Relaxed structures: Zn0.9375Mg0.0625Se/Al0.75Ga0.25P on GaAs0.4375P0.5625(110)

Each layer is strained to the substrate's lattice, and an alloy is one quasirandom cell.

Bulk Al0.75Ga0.25P, strained in its (110) plane (12 Al, 4 Ga and 16 P atoms), relaxed in r2SCAN+rVV10:
32
Lattice="7.8206 0 0 0 11.06 0 0 0 7.6601" pbc="T T T"
P 1.956 4.155 0.958
P 5.865 4.156 0.956
Al 0.002 5.521 0.958
Al 3.908 5.521 0.958
P 1.955 9.682 0.959
P 5.866 9.682 0.957
Al 3.91 11.048 0.956
Al 0 11.051 0.956
P 0.001 1.391 2.874
P 3.91 1.39 2.871
Al 1.955 2.758 2.874
Al 5.865 2.759 2.874
P 0 6.921 2.872
P 3.911 6.919 2.871
Al 1.957 8.283 2.875
Al 5.864 8.285 2.875
P 1.955 4.155 4.788
P 5.866 4.157 4.788
Ga 0.002 5.525 4.789
Ga 3.909 5.525 4.789
P 1.954 9.685 4.785
P 5.866 9.686 4.787
Al -0.001 11.053 4.789
Ga 3.908 11.052 4.789
P 0 1.392 6.702
P 3.91 1.392 6.704
Al 1.955 2.758 6.701
Al 5.865 2.759 6.701
P 0 6.922 6.704
P 3.911 6.92 6.704
Ga 1.957 8.287 6.698
Al 5.864 8.288 6.699

A superlattice of the two layers (24 Al, 8 Ga, 2 Mg, 32 P, 32 Se and 30 Zn atoms), relaxed in r2SCAN:
128
Lattice="7.8206 0 0 0 11.06 0 0 0 31.6667" pbc="T T T"
Zn 0.009 0.067 0.915
Zn 3.901 0.068 0.914
Zn 0.001 5.614 0.921
Zn 3.909 5.615 0.923
Se 1.956 4.116 1.024
Se 5.864 4.113 1.035
Se 1.955 9.63 1.031
Se 5.865 9.637 1.01
Se 0.004 1.308 3.039
Se 3.906 1.308 3.039
Zn 1.955 2.729 3.046
Zn 5.866 8.251 3.026
Zn 5.865 2.727 3.067
Se 0.002 6.827 3.058
Se 3.908 6.828 3.059
Zn 1.955 8.262 3.066
Se 5.865 9.647 5.007
Se 1.955 4.048 5.087
Se 5.865 4.064 5.103
Zn 0.009 5.482 5.089
Zn 3.902 5.481 5.09
Se 1.955 9.601 5.106
Zn 0.012 11.046 5.078
Zn 3.899 11.046 5.078
Se 0 1.296 7.143
Se 3.911 1.296 7.143
Zn 1.955 2.727 7.141
Zn 5.865 2.728 7.147
Se 0.041 6.784 7.144
Se 3.869 6.784 7.144
Zn 1.955 8.254 7.146
Mg 5.865 8.285 7.121
Se 1.955 4.05 9.192
Se 5.865 4.062 9.192
Zn 0.007 5.481 9.198
Zn 3.903 5.481 9.198
Se 1.955 9.591 9.192
Se 5.865 9.637 9.239
Zn 0.011 11.037 9.2
Zn 3.9 11.037 9.2
Se 0.007 1.311 11.236
Se 3.904 1.311 11.236
Zn 1.955 2.73 11.231
Zn 5.865 2.728 11.235
Se 0.001 6.823 11.239
Se 3.909 6.823 11.239
Zn 1.955 8.258 11.238
Zn 5.865 8.253 11.227
Se 5.866 9.633 13.216
Se 1.955 4.026 13.283
Se 5.866 4.045 13.285
Zn 0.01 5.454 13.259
Zn 3.9 5.453 13.258
Se 1.955 9.583 13.288
Zn 0.014 11.03 13.267
Zn 3.897 11.03 13.267
Se -0.001 1.328 15.321
Se 3.911 1.329 15.322
Se 0.058 6.801 15.314
Se 3.852 6.801 15.312
Zn 1.955 2.828 15.437
Zn 5.866 2.833 15.43
Mg 5.866 8.326 15.367
Zn 1.955 8.372 15.435
P 1.956 4.173 17.327
P 5.865 4.189 17.312
P 1.955 9.732 17.313
Al 0.008 5.494 17.369
Al 3.903 5.494 17.367
P 5.865 9.767 17.367
Al 0.001 11.058 17.375
Al 3.91 11.057 17.376
P 0.005 1.454 19.234
P 3.905 1.455 19.233
Al 1.955 2.813 19.246
Al 5.865 2.811 19.229
P 3.913 6.975 19.212
P 7.819 6.977 19.213
Al 1.957 8.336 19.22
Al 5.865 8.348 19.237
Ga 3.91 0.038 21.143
Al 7.819 0.041 21.143
P 5.865 4.209 21.145
Ga 0 5.58 21.139
Ga 3.91 5.58 21.138
P 1.953 9.731 21.138
P 1.955 4.214 21.153
P 5.867 9.731 21.16
P 0.001 1.444 23.054
P 3.91 1.443 23.056
Al 1.955 2.811 23.061
Al 5.865 2.811 23.057
P 3.912 6.972 23.057
P 7.819 6.973 23.057
Ga 1.957 8.338 23.053
Al 5.864 8.34 23.067
Al 0 0.044 24.969
Al 3.91 0.042 24.969
P 1.956 4.206 24.978
P 5.865 4.207 24.975
Al 0.002 5.572 24.969
Al 3.908 5.572 24.97
P 1.955 9.736 24.974
P 5.865 9.737 24.98
P 0.002 1.443 26.886
P 3.909 1.444 26.882
Al 1.955 2.811 26.893
Al 5.866 2.809 26.891
P 0 6.973 26.881
P 3.911 6.972 26.881
Al 1.957 8.336 26.887
Al 5.864 8.338 26.892
Ga 3.91 0.054 28.805
Al 7.819 0.054 28.808
P 1.955 4.213 28.808
P 5.865 4.211 28.81
Ga 0 5.577 28.8
Ga 3.91 5.577 28.8
P 1.954 9.748 28.798
P 5.866 9.748 28.801
Ga 1.957 8.259 30.625
P 0 1.441 30.714
P 3.91 1.44 30.714
Al 1.955 2.758 30.668
Al 5.866 2.758 30.673
P 3.917 6.961 30.71
P 7.813 6.963 30.708
Al 5.864 8.293 30.653
